Relaxed point defects in HfTi2N2 (Immm)

Each is one defect in a periodic cell, named by the atoms that it adds and removes. Nearby atoms may have rearranged, and its site needn't be the most stable one. Unless it was free, the lattice is the bulk crystal's, which may come from another functional.

One interstitial C atom (CHf15N30Ti30), relaxed in r2SCAN with the lattice free:
76
Lattice="0 0 9.5922 -7.7754 -6.1842 -4.7961 7.7754 -6.1842 4.7961" pbc="T T T"
N -6.236 -6.167 -3.21
Ti -4.685 -6.204 -1.813
N -4.687 -8.255 -1.604
N -4.665 -4.136 -1.581
Hf -0.009 -12.272 -0.001
Hf -3.116 -8.255 -0.001
Hf -0.009 -8.255 -0.001
Hf -3.128 -4.237 -0.001
Hf -0.009 -4.237 -0.001
C -0.009 -2.071 -0.001
N -4.687 -8.255 1.603
N -1.572 -8.255 1.592
N 1.555 -8.255 1.592
N -1.557 -4.159 1.586
N 1.539 -4.159 1.586
N -4.665 -4.136 1.579
Ti -1.483 -2.071 1.672
Ti 1.465 -2.071 1.672
Ti -1.576 -10.288 1.829
Ti 1.559 -10.288 1.829
Ti -4.685 -6.204 1.811
Ti -1.576 -6.222 1.829
Ti 1.559 -6.222 1.829
Ti -3.142 -8.255 3.008
Ti -0.009 -8.255 3.007
Ti 3.125 -8.255 3.008
Ti -3.108 -4.121 2.984
Ti -0.009 -4.146 3.005
Ti 3.091 -4.121 2.984
N -0.009 -10.308 3.219
N -6.236 -6.167 3.208
N -3.127 -6.189 3.215
N -0.009 -6.201 3.219
N 3.11 -6.189 3.215
N -0.009 -2.071 3.163
Hf -1.568 -10.343 4.795
Hf 1.55 -10.343 4.795
Hf -1.568 -6.167 4.795
Hf 1.55 -6.167 4.795
Hf -4.665 -6.088 4.795
Hf 4.648 -6.088 4.795
Hf -1.562 -2.071 4.795
Hf 1.545 -2.071 4.795
N -0.009 -10.308 6.372
N -3.127 -6.189 6.375
N -0.009 -6.201 6.372
N 3.11 -6.189 6.375
N 6.219 -6.167 6.382
N -0.009 -2.071 6.427
Ti -3.142 -8.255 6.582
Ti -0.009 -8.255 6.583
Ti 3.125 -8.255 6.582
Ti -3.108 -4.121 6.607
Ti -0.009 -4.146 6.586
Ti 3.091 -4.121 6.607
Ti -1.576 -10.288 7.762
Ti 1.559 -10.288 7.762
Ti -1.576 -6.222 7.762
Ti 1.559 -6.222 7.762
Ti 4.667 -6.204 7.78
Ti 7.767 -6.179 7.801
Ti -1.483 -2.071 7.918
Ti 1.465 -2.071 7.918
N -1.572 -8.255 7.998
N 1.555 -8.255 7.998
N 4.669 -8.255 7.988
N -1.557 -4.159 8.004
N 1.539 -4.159 8.004
N 4.648 -4.136 8.011
Hf 3.099 -8.255 9.591
Hf 3.11 -4.237 9.591
N 4.669 -8.255 11.195
N 4.648 -4.136 11.172
Ti 4.667 -6.204 11.403
Ti 7.767 -6.179 11.382
N 6.219 -6.167 12.8
